Relaxed point defects in PbAsO2Cl (P212121)

Each is one defect in a periodic cell, named by the atoms that it adds and removes. Nearby atoms may have rearranged, and its site needn't be the most stable one. Unless it was free, the lattice is the bulk crystal's, which may come from another functional.

Pb in place of one Cl atom (As16Cl15O32Pb17, charge -3), relaxed in r2SCAN:
80
Lattice="7.0074 9.985 0 7.0074 -9.985 0 7.0074 0 -11.4489" pbc="T T T"
Pb 13.496 -4.857 -11.29
Pb 13.52 5.053 -11.27
As 13.445 1.289 -11.135
As 13.505 -8.861 -11.014
Pb 14.4 -1.92 -10.956
Cl 14.476 7.66 -10.994
O 9.327 2.53 -10.733
O 16.423 2.574 -10.598
O 11.896 0.888 -10.431
O 19.004 0.661 -10.292
O 13.821 2.518 -9.783
O 13.856 -7.64 -9.678
O 15.193 -5.304 -9.626
O 15.223 4.78 -9.621
As 8.473 3.03 -9.171
Pb 16.42 -3.257 -9.062
As 15.437 3.109 -9.141
Pb 9.57 -3.276 -8.913
Cl 11.632 -5.249 -8.703
Cl 11.754 4.669 -8.662
As 12.87 -1.9 -8.619
Cl 9.361 -0.177 -8.581
Cl 16.548 -0.159 -8.424
Pb 11.675 1.578 -8.165
Pb 11.729 -8.362 -8.149
As 12.663 8.013 -8.036
O 12.951 -0.302 -7.759
O 14.327 -2.577 -7.593
O 5.928 -0.307 -7.554
O 7.286 -2.569 -7.399
O 9.148 -4.272 -6.811
O 9.059 5.668 -6.823
O 11.721 7.497 -6.556
As 14.478 -3.845 -6.28
As 7.613 -3.839 -6.118
Cl 13.556 2.583 -6.078
O 11.739 -2.86 -6.044
Cl 6.606 2.593 -6.018
Pb 14.425 -0.139 -5.922
Pb 7.513 -0.08 -5.75
Pb 10.965 5.011 -5.666
Pb 11.129 -5.025 -5.622
As 11.049 -1.419 -5.4
As 11.066 8.781 -5.391
Cl 9.981 -7.846 -5.275
Cl 10.047 2.308 -5.293
O 15.007 -2.616 -4.995
O 8.169 -2.563 -4.915
O 5.549 -0.714 -4.676
O 12.493 -0.686 -4.677
O 10.636 7.457 -4.178
O 9.445 -4.682 -3.904
O 9.316 5.232 -3.923
O 10.559 -2.183 -3.722
As 9.012 6.915 -3.534
As 9.028 -3.06 -3.355
Pb 8.177 -6.621 -3.299
Pb 8.132 3.339 -3.225
Cl 5.911 -4.781 -2.975
Cl 5.903 5.2 -2.979
Cl 8.039 0.234 -2.756
Cl 15.071 0.211 -2.759
Pb 12.772 -1.613 -2.535
As 4.865 1.965 -2.36
As 11.948 1.924 -2.266
Pb 5.849 -1.709 -2.247
O 11.603 0.264 -1.86
O 4.596 0.322 -1.818
O 3.238 2.604 -1.755
O 10.319 2.606 -1.679
O 8.441 -5.641 -1.13
O 8.428 4.263 -1.048
O 5.812 2.556 -0.908
O 5.897 -7.634 -0.781
Cl 3.748 -2.685 -0.48
As 9.937 -6.137 -0.421
As 9.98 3.845 -0.366
Cl 10.977 -2.63 -0.334
Pb 2.928 0.09 -0.15
Pb 9.932 0.029 -0.047

Pb in place of one Cl atom (As16Cl15O32Pb17, charge +2, atomic moments summing to 0.5 μB), loosely relaxed in r2SCAN:
80
Lattice="7.0074 9.985 0 7.0074 -9.985 0 7.0074 0 -11.4489" pbc="T T T"
Pb 13.485 4.999 -11.361
Cl 14.493 7.628 -11.187
As 13.41 1.223 -11.071
As 13.461 -8.884 -11.024
Pb 13.12 -5.33 -10.87
O 9.281 2.582 -10.673
O 16.379 2.582 -10.593
O 11.871 0.82 -10.379
O 18.876 0.786 -10.396
O 13.762 2.498 -9.801
O 13.769 -7.579 -9.741
O 15.131 4.757 -9.652
O 15.049 -5.345 -9.38
As 8.417 2.963 -9.092
As 15.368 3.104 -9.137
Pb 9.33 -3.28 -8.984
Pb 16.365 -3.453 -8.769
Cl 11.524 -5.272 -8.613
Cl 16.34 -0.226 -8.625
Cl 11.55 4.763 -8.59
Cl 9.418 -0.207 -8.517
Pb 11.549 -8.427 -8.141
As 12.768 -1.902 -8.066
Pb 11.654 1.646 -8.145
As 12.618 8.024 -8.137
O 5.89 -0.293 -7.672
O 12.967 -0.23 -7.588
O 7.221 -2.598 -7.52
O 14.329 -2.517 -7.286
O 9.08 -4.267 -6.828
O 11.688 -2.415 -6.703
O 11.643 7.516 -6.663
O 9.115 5.74 -6.63
As 7.54 -3.821 -6.171
Cl 6.513 2.665 -6.162
As 14.559 -3.791 -5.982
Cl 13.554 2.683 -6.006
Pb 7.524 0.058 -5.947
Pb 14.603 0.092 -5.842
Pb 11.029 -5.017 -5.601
As 11.126 -1.15 -5.492
Pb 11.08 4.947 -5.515
As 11.005 8.77 -5.491
Cl 10.023 -7.631 -5.266
Cl 10.026 2.362 -5.346
O 8.1 -2.493 -5.003
O 5.501 -0.65 -4.812
O 15.106 -2.563 -4.734
O 12.641 -0.72 -4.741
O 10.781 -2.471 -4.266
O 10.76 7.524 -4.149
O 9.332 -4.667 -3.957
O 9.423 5.244 -3.815
As 9.149 -2.965 -3.603
As 9.194 6.918 -3.365
Pb 8.076 3.369 -3.305
Pb 8.174 -6.556 -3.158
Cl 8.066 0.23 -2.852
Cl 5.877 5.2 -2.945
Cl 15.071 0.225 -2.782
Cl 5.984 -4.708 -2.67
Pb 5.763 -1.512 -2.681
Pb 12.937 -1.586 -2.6
As 4.861 1.997 -2.324
As 11.973 1.963 -2.272
O 4.563 0.331 -1.875
O 11.695 0.292 -1.845
O 3.253 2.652 -1.665
O 10.348 2.503 -1.558
O 8.398 4.22 -1.093
O 8.616 -5.411 -0.994
O 5.863 2.463 -0.858
O 5.996 -7.582 -0.804
Pb 8.029 -3.18 -0.642
Cl 10.731 -2.682 -0.364
As 9.921 3.838 -0.367
As 3.056 3.843 -0.29
Pb 9.971 0.248 -0.17
Cl 4.351 -2.531 -0.116
Pb 2.992 -0.033 -0.086

Pb in place of one Cl atom (As16Cl15O32Pb17, charge -2, atomic moments summing to 0.5 μB), loosely relaxed in r2SCAN:
80
Lattice="7.0074 9.985 0 7.0074 -9.985 0 7.0074 0 -11.4489" pbc="T T T"
Pb 13.512 -4.93 -11.272
Pb 13.523 5.075 -11.285
As 13.463 1.316 -11.148
Cl 14.528 7.656 -11.055
As 13.476 -8.877 -11.042
Pb 14.314 -1.919 -10.931
O 9.324 2.494 -10.714
O 16.42 2.599 -10.593
O 11.922 0.869 -10.455
O 18.951 0.673 -10.34
O 13.8 2.55 -9.799
O 13.831 -7.67 -9.697
O 15.173 -5.362 -9.581
O 15.206 4.799 -9.616
As 8.453 2.959 -9.156
As 15.418 3.128 -9.143
Pb 16.364 -3.37 -8.991
Pb 9.565 -3.288 -8.913
Cl 11.625 -5.273 -8.684
Cl 11.66 4.696 -8.664
As 12.906 -1.912 -8.563
Cl 9.375 -0.194 -8.602
Cl 16.487 -0.192 -8.493
Pb 11.67 -8.377 -8.168
Pb 11.684 1.56 -8.184
As 12.662 8.011 -8.045
O 12.957 -0.314 -7.726
O 5.903 -0.304 -7.573
O 14.343 -2.581 -7.53
O 7.277 -2.545 -7.379
O 9.146 -4.249 -6.792
O 9.068 5.659 -6.788
O 11.688 7.493 -6.581
As 14.496 -3.839 -6.208
As 7.608 -3.827 -6.103
O 11.764 -2.854 -6.054
Cl 6.574 2.592 -6.062
Cl 13.538 2.604 -6.089
Pb 14.443 -0.1 -5.885
Pb 7.562 -0.057 -5.834
Pb 11.117 -5.01 -5.611
Pb 10.999 4.967 -5.631
As 11.063 -1.421 -5.395
As 11.062 8.783 -5.42
Cl 9.973 -7.863 -5.286
Cl 10.05 2.319 -5.318
O 8.145 -2.56 -4.883
O 15.056 -2.601 -4.947
O 5.567 -0.727 -4.712
O 12.502 -0.683 -4.665
O 10.676 7.513 -4.142
O 9.435 -4.691 -3.887
O 9.361 5.249 -3.894
O 10.569 -2.2 -3.729
As 9.06 6.927 -3.492
Pb 8.162 -6.618 -3.294
As 9.036 -3.066 -3.341
Pb 8.136 3.359 -3.232
Cl 5.898 -4.775 -2.973
Cl 5.917 5.221 -2.964
Cl 8.038 0.246 -2.823
Cl 15.055 0.211 -2.764
Pb 5.868 -1.622 -2.461
Pb 12.766 -1.616 -2.528
As 4.863 1.985 -2.375
As 11.933 1.934 -2.279
O 4.626 0.322 -1.87
O 11.586 0.275 -1.847
O 3.237 2.582 -1.741
O 10.31 2.593 -1.658
O 8.436 -5.672 -1.101
O 8.422 4.271 -1.049
O 5.814 2.565 -0.92
O 5.894 -7.625 -0.799
Cl 3.952 -2.628 -0.36
As 2.929 3.816 -0.399
As 9.975 3.859 -0.366
Cl 10.931 -2.619 -0.308
Pb 2.961 0.065 -0.167
Pb 9.954 0.073 -0.09

Pb in place of one As atom (As15Cl16O32Pb17, charge +1), loosely relaxed in r2SCAN:
80
Lattice="7.0074 9.985 0 7.0074 -9.985 0 7.0074 0 -11.4489" pbc="T T T"
Pb 13.493 -4.96 -11.338
Pb 13.462 5.026 -11.31
Cl 14.487 -2.332 -11.133
As 13.461 1.18 -11.079
Cl 14.425 7.655 -11.068
As 13.425 -8.804 -11.048
O 9.342 2.508 -10.671
O 16.353 2.559 -10.662
O 11.937 0.723 -10.371
O 18.906 0.712 -10.336
O 13.787 2.437 -9.774
O 13.781 -7.564 -9.743
O 15.169 -5.296 -9.653
O 15.104 4.748 -9.701
As 8.418 3.024 -9.169
As 15.4 3.089 -9.189
Pb 9.348 -3.302 -9.078
Pb 16.326 -3.409 -8.885
Cl 11.469 -5.217 -8.804
Cl 11.763 4.841 -8.717
Cl 9.427 -0.204 -8.473
Cl 16.427 -0.164 -8.456
Pb 11.568 -8.35 -8.241
Pb 11.709 1.558 -8.176
As 12.609 -2.033 -7.976
As 12.546 8.151 -8.018
O 12.922 -0.36 -7.509
O 5.819 -0.181 -7.486
O 14.144 -2.805 -7.432
O 7.177 -2.407 -7.376
O 8.932 -4.268 -6.91
O 9.333 5.471 -6.879
O 11.617 7.572 -6.551
O 11.698 -2.527 -6.443
Cl 6.735 3.475 -6.29
As 7.468 -3.744 -6.151
Cl 13.611 2.629 -6.082
Pb 10.827 -5.048 -5.782
Pb 7.573 -0.183 -5.818
Pb 14.548 -0.026 -5.767
Pb 7.648 5.863 -5.767
Pb 11.164 4.92 -5.659
Cl 10.135 -7.727 -5.307
As 4.078 -1.186 -5.291
As 11.067 -1.194 -5.338
Cl 10.071 2.312 -5.274
O 8.167 -2.49 -4.979
O 5.638 -0.767 -4.636
O 12.566 -0.683 -4.617
O 8.118 7.57 -4.523
O 9.336 -4.691 -3.959
O 10.695 -2.382 -3.991
O 9.247 5.283 -4.043
O 10.815 7.496 -4.018
Cl 6.054 5.354 -3.564
As 9.081 -3.037 -3.446
Pb 8.132 -6.623 -3.254
As 9.24 6.915 -3.29
Pb 8.251 3.168 -3.178
Cl 5.911 -4.775 -2.908
Cl 8.155 0.152 -2.774
Cl 15.068 0.279 -2.692
Pb 12.898 -1.588 -2.47
Pb 5.873 -1.661 -2.392
As 4.898 1.934 -2.301
As 11.914 1.939 -2.275
O 4.615 0.273 -1.829
O 11.622 0.282 -1.787
O 3.287 2.581 -1.711
O 10.265 2.592 -1.728
O 8.415 -5.723 -1.091
O 8.416 4.288 -1.115
O 5.796 -7.518 -0.762
O 5.864 2.45 -0.828
Cl 10.963 -2.691 -0.424
As 2.929 3.809 -0.38
As 9.936 3.839 -0.391
Cl 3.996 -2.631 -0.292
Pb 9.969 -0.088 -0.096
Pb 2.971 0.009 -0.092

Pb in place of one As atom (As15Cl16O32Pb17, charge -1), loosely relaxed in r2SCAN:
80
Lattice="7.0074 9.985 0 7.0074 -9.985 0 7.0074 0 -11.4489" pbc="T T T"
Pb 13.464 4.998 -11.341
Pb 13.6 -5.038 -11.203
Cl 14.443 -2.232 -11.124
As 13.532 1.181 -11.11
Cl 14.426 7.634 -11.051
As 13.407 -8.805 -10.996
O 9.587 2.41 -10.667
O 16.409 2.568 -10.624
O 12.052 0.633 -10.382
O 18.882 0.569 -10.373
O 13.823 2.44 -9.78
O 13.583 -7.599 -9.708
O 15.233 -5.053 -9.669
O 15.145 4.74 -9.642
As 15.438 3.08 -9.154
Pb 9.384 -3.335 -9.023
Pb 16.388 -3.289 -9.049
Cl 11.615 -5.16 -8.617
Pb 8.532 3.016 -8.625
Cl 11.659 4.817 -8.642
Cl 9.495 -0.228 -8.455
Cl 16.305 -0.081 -8.492
Pb 11.649 -8.324 -8.269
Pb 11.779 1.633 -8.26
As 12.647 -1.923 -8.009
As 12.609 8.071 -8.006
O 5.865 -0.252 -7.519
O 12.929 -0.262 -7.519
O 7.238 -2.525 -7.405
O 14.272 -2.542 -7.411
O 9.112 -4.242 -6.819
O 9.097 5.659 -6.831
O 11.691 -2.435 -6.527
O 11.667 7.546 -6.514
As 7.588 -3.79 -6.114
As 14.602 -3.81 -6.122
Cl 6.536 2.67 -6.06
Cl 13.584 2.656 -6.139
Pb 7.518 -0.022 -5.775
Pb 14.602 0.032 -5.826
Pb 11.042 -4.992 -5.608
Pb 11.074 5.012 -5.602
Cl 10.067 -7.617 -5.357
Cl 10.086 2.365 -5.359
As 4.081 -1.166 -5.317
As 11.112 -1.157 -5.333
O 8.191 -2.514 -4.932
O 15.229 -2.542 -4.949
O 5.609 -0.732 -4.617
O 12.645 -0.724 -4.637
O 10.757 -2.409 -4.029
O 10.752 7.564 -4.009
O 9.398 -4.688 -3.888
O 9.416 5.272 -3.884
As 9.125 -3.022 -3.43
As 9.119 6.938 -3.428
Pb 8.194 -6.622 -3.193
Pb 8.162 3.365 -3.236
Cl 5.96 -4.765 -2.998
Cl 5.966 5.248 -2.957
Cl 8.087 0.22 -2.799
Cl 15.11 0.227 -2.746
Pb 5.825 -1.678 -2.366
Pb 12.886 -1.594 -2.437
As 4.938 1.934 -2.329
As 11.892 1.945 -2.281
O 11.565 0.269 -1.87
O 4.617 0.286 -1.817
O 3.35 2.625 -1.799
O 10.252 2.594 -1.716
O 8.411 4.276 -1.062
O 8.413 -5.865 -1.007
O 12.76 2.421 -0.765
O 5.871 2.451 -0.816
Cl 3.913 -2.68 -0.416
Cl 10.941 -2.677 -0.429
As 9.96 3.839 -0.39
As 2.98 3.735 -0.306
Pb 9.954 -0.039 -0.112
Pb 2.968 0.121 -0.069

As in place of one O atom (As17Cl16O31Pb16, charge +1), loosely relaxed in r2SCAN:
80
Lattice="7.0074 9.985 0 7.0074 -9.985 0 7.0074 0 -11.4489" pbc="T T T"
Pb 13.456 -4.949 -11.354
Pb 13.478 4.923 -11.282
Cl 14.528 -2.34 -11.243
As 13.464 -8.808 -11.09
As 13.436 1.186 -11.01
Cl 14.469 7.661 -10.932
O 9.332 2.525 -10.629
O 16.388 2.543 -10.598
O 18.927 0.731 -10.432
O 11.92 0.745 -10.288
O 13.773 -7.585 -9.745
O 13.807 2.453 -9.721
O 15.107 -5.283 -9.632
O 15.154 4.722 -9.586
Pb 16.381 -3.375 -9.108
As 8.394 3.049 -9.147
As 15.437 3.063 -9.13
Pb 9.388 -3.35 -8.918
Cl 11.549 -5.22 -8.692
Cl 11.568 4.75 -8.677
Cl 16.484 -0.283 -8.622
Cl 9.46 -0.22 -8.338
Pb 11.745 -8.311 -8.245
As 12.573 -1.804 -8.229
Pb 11.611 1.667 -8.108
O 14.087 -2.78 -7.987
As 12.596 8.047 -7.987
O 13.026 -0.241 -7.552
O 5.879 -0.268 -7.542
O 7.207 -2.545 -7.359
O 9.003 5.834 -6.859
O 9.074 -4.248 -6.753
O 11.799 -2.462 -6.656
As 14.287 -3.971 -6.566
O 11.621 7.559 -6.504
Pb 15.006 0.564 -6.402
As 7.525 -3.816 -6.068
Cl 6.539 2.622 -6.087
Cl 13.446 2.853 -6.037
Pb 7.516 0.001 -5.799
Pb 10.999 -5.004 -5.591
Pb 10.922 5.033 -5.619
Cl 10.111 -7.66 -5.257
As 11.443 -1.349 -5.29
Cl 9.995 2.366 -5.321
As 11.034 8.826 -5.312
As 14.71 -2.047 -5.111
O 8.095 -2.552 -4.849
O 5.543 -0.708 -4.612
O 13.069 -1.42 -4.474
O 10.771 -2.663 -4.273
O 10.647 7.567 -4.008
O 9.311 -4.759 -3.891
O 9.295 5.304 -3.894
As 9.153 -3.07 -3.46
Pb 8.086 3.383 -3.264
Pb 8.076 -6.637 -3.189
As 9.115 6.911 -3.213
Cl 5.859 -4.787 -2.92
Cl 5.946 5.292 -2.906
Cl 8.055 0.229 -2.738
Cl 15.21 0.177 -2.654
Pb 5.858 -1.64 -2.432
As 11.913 1.936 -2.313
As 4.901 1.944 -2.236
Pb 13.074 -1.66 -1.99
O 11.673 0.247 -1.89
O 4.643 0.285 -1.735
O 3.276 2.577 -1.662
O 10.29 2.48 -1.627
O 8.412 -5.705 -1.058
O 8.419 4.229 -1.053
O 5.905 -7.543 -0.856
O 5.834 2.475 -0.738
Cl 10.972 -2.637 -0.357
As 2.928 3.815 -0.354
As 9.96 3.795 -0.375
Cl 3.985 -2.652 -0.294
Pb 9.948 0.051 -0.222
Pb 2.979 -0.023 -0.058

As in place of one O atom (As17Cl16O31Pb16, charge +3), loosely relaxed in r2SCAN:
80
Lattice="7.0074 9.985 0 7.0074 -9.985 0 7.0074 0 -11.4489" pbc="T T T"
Pb 13.439 5.039 -11.394
As 13.315 -8.895 -11.09
As 13.416 1.237 -11.083
Cl 14.527 7.656 -11.11
O 16.253 2.568 -10.709
O 9.303 2.691 -10.544
O 18.768 0.749 -10.402
O 11.895 0.751 -10.398
Cl 14.662 -3.622 -10.062
O 13.698 -7.582 -9.829
O 13.717 2.488 -9.78
O 15.054 4.772 -9.694
As 15.344 3.124 -9.189
Pb 9.401 -3.362 -9.062
As 8.339 2.585 -9.047
Cl 11.353 -5.433 -8.938
Pb 16.939 -2.866 -8.774
Cl 11.493 4.848 -8.69
Cl 16.189 -0.04 -8.563
Cl 9.576 -0.359 -8.508
Pb 11.504 -8.368 -8.209
Pb 11.602 1.722 -8.247
As 14.292 -5.258 -8.022
As 12.783 8.156 -8.048
As 12.587 -1.749 -7.942
O 5.999 -0.16 -7.619
O 12.775 -0.087 -7.43
O 7.344 -2.395 -7.326
O 14.205 -2.175 -7.12
O 8.607 5.528 -6.995
O 9.089 -4.275 -6.838
O 11.557 -2.359 -6.567
O 11.687 7.631 -6.636
Cl 6.726 2.943 -6.403
As 7.602 -3.773 -6.112
Cl 13.538 2.829 -6.086
As 14.413 -3.482 -5.918
Pb 7.728 -0.103 -5.887
Pb 14.528 0.131 -5.803
Pb 11.003 -4.969 -5.654
Pb 11.281 4.806 -5.578
Cl 10.173 -7.652 -5.355
Cl 10.093 2.35 -5.407
As 4.164 -1.137 -5.347
As 11.109 -1.173 -5.235
O 8.569 7.512 -5.025
O 8.224 -2.536 -4.891
O 5.735 -0.695 -4.728
O 12.711 -0.88 -4.601
O 10.782 -2.51 -4.014
O 9.552 5.258 -3.959
O 10.963 7.577 -4.022
O 9.398 -4.763 -3.928
As 9.161 -3.105 -3.412
As 9.35 6.916 -3.447
Pb 8.231 -6.757 -3.324
Pb 8.14 3.435 -3.325
Cl 5.89 -4.867 -3.101
Cl 5.933 5.245 -3.013
Cl 8.159 0.263 -2.879
Cl 15.074 0.147 -2.722
Pb 5.954 -1.508 -2.553
Pb 12.897 -1.663 -2.37
As 11.808 1.853 -2.378
As 4.853 2.009 -2.296
O 11.534 0.21 -1.861
O 4.639 0.311 -1.886
O 10.204 2.497 -1.731
O 3.212 2.567 -1.631
O 8.374 4.301 -1.164
O 8.269 -5.777 -1.111
O 12.792 2.363 -0.887
O 5.824 2.5 -0.828
As 9.818 -6.089 -0.398
As 9.87 3.795 -0.45
Pb 6.092 -5.244 -0.305
Cl 4.196 -2.619 -0.296
Pb 3.013 -0.059 -0.155
Pb 9.83 0.117 -0.202
Cl 10.807 -2.576 -0.042

As in place of one O atom (As17Cl16O31Pb16, charge +5), relaxed in r2SCAN:
80
Lattice="7.0074 9.985 0 7.0074 -9.985 0 7.0074 0 -11.4489" pbc="T T T"
Pb 13.484 4.989 -11.407
As 13.353 -8.916 -11.189
Cl 14.508 7.603 -11.185
As 13.472 1.118 -11.098
O 9.405 2.391 -10.766
O 16.333 2.528 -10.706
O 11.936 0.682 -10.41
O 18.848 0.768 -10.404
Cl 14.569 -2.842 -10.315
O 13.866 -7.633 -9.902
O 13.805 2.354 -9.745
O 15.131 4.7 -9.679
As 8.499 2.556 -9.259
As 15.427 3.05 -9.186
Pb 17.045 -2.917 -9.07
Pb 9.29 -3.389 -9.049
Cl 11.47 -5.203 -8.937
Cl 8.966 0.367 -8.655
Cl 11.543 4.606 -8.592
Cl 16.417 -0.228 -8.474
Pb 11.544 -8.278 -8.241
Pb 11.926 1.59 -8.216
As 14.216 -4.614 -8.006
As 12.232 -1.969 -8.008
As 12.719 8.266 -7.97
O 13.026 -0.488 -7.569
O 5.884 -0.062 -7.471
O 7.315 -2.261 -7.279
O 13.402 -3.242 -7.227
O 8.637 5.718 -6.895
O 8.986 -4.254 -6.836
O 11.111 -2.144 -6.598
Cl 6.597 3.438 -6.616
O 11.678 7.664 -6.577
As 7.538 -3.679 -6.092
Cl 13.577 2.768 -6.055
Pb 14.51 -0.062 -5.755
Pb 7.638 -0.067 -5.732
Pb 11.444 4.74 -5.697
Pb 10.957 -4.843 -5.628
Cl 9.995 2.467 -5.466
Cl 10.223 -7.58 -5.357
As 4.15 -1.071 -5.333
As 7.805 5.949 -5.262
As 10.952 -1.054 -5.14
O 8.169 -2.479 -4.844
O 8.314 7.621 -4.767
O 12.61 -0.839 -4.648
O 5.695 -0.66 -4.643
O 9.253 5.458 -4.185
O 10.908 7.645 -3.98
O 9.338 -4.716 -3.919
O 10.71 -2.443 -3.948
As 9.1 -3.081 -3.354
Pb 8.297 -6.756 -3.327
As 9.353 7.12 -3.307
Pb 8.12 3.221 -3.157
Cl 5.844 -4.895 -2.993
Cl 5.849 5.145 -2.853
Cl 15.188 0.082 -2.765
Cl 8.173 0.253 -2.781
Pb 5.966 -1.618 -2.498
Pb 12.872 -1.699 -2.423
As 11.864 1.873 -2.388
As 4.98 1.922 -2.348
O 4.689 0.247 -1.89
O 11.618 0.231 -1.83
O 3.343 2.557 -1.774
O 10.247 2.514 -1.746
O 8.452 -5.769 -1.073
O 8.464 4.302 -1.15
O 12.834 2.413 -0.906
O 5.93 2.407 -0.849
Cl 4.176 -2.743 -0.406
As 2.991 3.767 -0.443
As 9.964 3.786 -0.429
Pb 6.294 -5.164 -0.253
Pb 3.053 -0.126 -0.263
Cl 10.92 -2.664 -0.223
Pb 9.909 0.096 -0.171

As in place of one O atom (As17Cl16O31Pb16, charge -1), loosely relaxed in r2SCAN:
80
Lattice="7.0074 9.985 0 7.0074 -9.985 0 7.0074 0 -11.4489" pbc="T T T"
Pb 13.542 -4.953 -11.382
Cl 14.637 -2.383 -11.317
Pb 13.48 4.964 -11.347
As 13.491 -8.792 -11.11
Cl 14.51 7.614 -11.143
As 13.441 1.153 -11.024
O 9.394 2.494 -10.691
O 16.392 2.516 -10.652
O 18.978 0.742 -10.404
O 11.929 0.701 -10.299
O 13.814 -7.493 -9.838
O 13.808 2.438 -9.768
O 15.263 -5.276 -9.732
O 15.183 4.707 -9.69
As 8.438 3.046 -9.216
As 15.435 3.051 -9.171
Pb 16.517 -3.409 -9.046
Pb 9.305 -3.334 -8.973
Cl 11.55 -5.114 -8.703
Cl 16.541 -0.126 -8.576
Cl 11.897 4.908 -8.634
Cl 9.158 -0.037 -8.538
Pb 11.663 -8.292 -8.234
Pb 11.494 1.828 -8.177
As 12 -1.707 -8.009
As 12.604 8.098 -7.994
As 14.261 -2.387 -7.635
O 5.847 -0.218 -7.521
O 7.226 -2.488 -7.358
O 12.358 -0.092 -7.341
O 9.006 -4.322 -6.81
O 9.287 5.649 -6.768
O 11.259 -2.373 -6.452
O 11.664 7.572 -6.514
Cl 13.51 2.751 -6.261
As 7.512 -3.799 -6.09
Cl 6.58 2.654 -6.146
As 14.745 -4.029 -5.956
Pb 14.376 -0.087 -5.862
Pb 7.521 0.039 -5.844
Pb 10.999 -4.946 -5.649
Pb 11.174 4.979 -5.587
Cl 10.1 -7.597 -5.422
Cl 10.074 2.353 -5.391
As 11.052 8.817 -5.303
As 10.912 -1.128 -5.158
O 8.144 -2.577 -4.869
O 8.244 7.316 -4.759
O 12.532 -0.817 -4.593
O 5.573 -0.657 -4.641
O 10.828 7.543 -3.994
O 9.385 -4.772 -3.906
O 10.662 -2.445 -3.894
O 9.576 5.209 -3.775
As 9.052 -3.133 -3.367
Pb 8.174 -6.72 -3.322
Pb 8.158 3.392 -3.33
As 9.242 6.872 -3.315
Cl 5.993 -4.802 -2.927
Cl 5.872 5.147 -2.931
Cl 8.1 0.235 -2.766
Cl 15.18 0.138 -2.706
Pb 5.908 -1.64 -2.483
Pb 12.94 -1.7 -2.445
As 4.942 1.898 -2.284
As 11.926 1.906 -2.325
O 4.654 0.241 -1.787
O 11.693 0.242 -1.832
O 3.304 2.542 -1.744
O 10.3 2.498 -1.697
O 8.436 -5.778 -1.141
O 8.406 4.197 -1.108
O 5.89 -7.539 -0.869
O 5.826 2.423 -0.77
Cl 11.06 -2.653 -0.409
As 2.956 3.783 -0.431
As 9.948 3.778 -0.417
Cl 4.06 -2.672 -0.295
Pb 2.995 -0.057 -0.081
Pb 10.018 -0.016 -0.129

As in place of one O atom (As17Cl16O31Pb16, charge -3), loosely relaxed in r2SCAN:
80
Lattice="7.0074 9.985 0 7.0074 -9.985 0 7.0074 0 -11.4489" pbc="T T T"
Pb 13.535 -4.923 -11.413
Pb 13.442 5.06 -11.369
Cl 14.594 7.648 -11.272
Cl 14.622 -2.357 -11.179
As 13.472 -8.754 -11.106
As 13.445 1.25 -11.038
O 9.358 2.624 -10.616
O 16.337 2.68 -10.606
O 11.896 0.833 -10.369
O 18.948 0.762 -10.422
O 13.774 -7.503 -9.787
O 13.762 2.531 -9.763
O 15.064 -5.201 -9.613
O 15.083 4.84 -9.614
As 8.366 3.129 -9.148
As 15.386 3.179 -9.145
Pb 9.384 -3.268 -8.992
Cl 11.52 -5.157 -8.774
Cl 11.578 4.905 -8.739
Cl 9.275 -0.092 -8.612
Pb 16.03 -3.294 -8.537
Cl 16.415 -0.102 -8.541
Pb 11.594 -8.337 -8.247
As 12.583 -1.775 -8.167
Pb 11.556 1.8 -8.203
As 12.511 8.035 -8.003
O 14.166 -2.164 -7.567
O 5.788 -0.279 -7.581
O 12.637 -0.098 -7.572
O 7.154 -2.504 -7.365
O 9.064 -4.217 -6.848
O 11.528 -2.39 -6.727
O 9.009 5.285 -6.698
O 11.556 7.551 -6.516
Cl 6.486 2.425 -6.197
Cl 13.502 2.763 -6.15
As 7.525 -3.84 -6.139
Pb 14.49 -0.171 -6.016
Pb 7.556 -0.099 -5.924
Pb 11.139 -4.878 -5.729
Pb 11.033 4.866 -5.653
As 7.509 5.354 -5.612
As 10.977 -1.196 -5.463
Cl 10.091 -7.628 -5.386
Cl 10.015 2.24 -5.412
As 4.095 -1.238 -5.174
O 8.078 -2.616 -4.884
O 12.481 -0.703 -4.759
O 5.683 -0.705 -4.66
As 8.021 7.336 -4.482
O 10.719 -2.576 -4.241
O 9.375 -4.806 -4.015
O 11.124 7.47 -3.869
Pb 8.052 3.49 -3.56
O 9.966 4.97 -3.553
As 9.143 -3.158 -3.489
Pb 8.2 -6.706 -3.325
As 9.703 6.615 -2.952
Cl 6.163 -4.719 -2.934
Cl 8.302 0.063 -2.877
Cl 5.499 5.028 -2.821
Cl 15.078 0.239 -2.673
Pb 12.939 -1.751 -2.644
Pb 6.03 -1.608 -2.461
As 4.941 1.95 -2.298
As 11.859 2.008 -2.29
O 11.667 0.337 -1.875
O 4.711 0.275 -1.821
O 3.299 2.511 -1.651
O 10.251 2.494 -1.562
O 8.479 -5.693 -1.116
O 8.328 4.322 -1.119
O 5.897 -7.477 -0.844
O 5.869 2.487 -0.811
As 9.866 3.888 -0.451
As 2.982 3.836 -0.396
Cl 11.026 -2.623 -0.187
Pb 10.045 -0.031 -0.216
Pb 2.993 0.047 -0.138
Cl 4.214 -2.46 -0.031
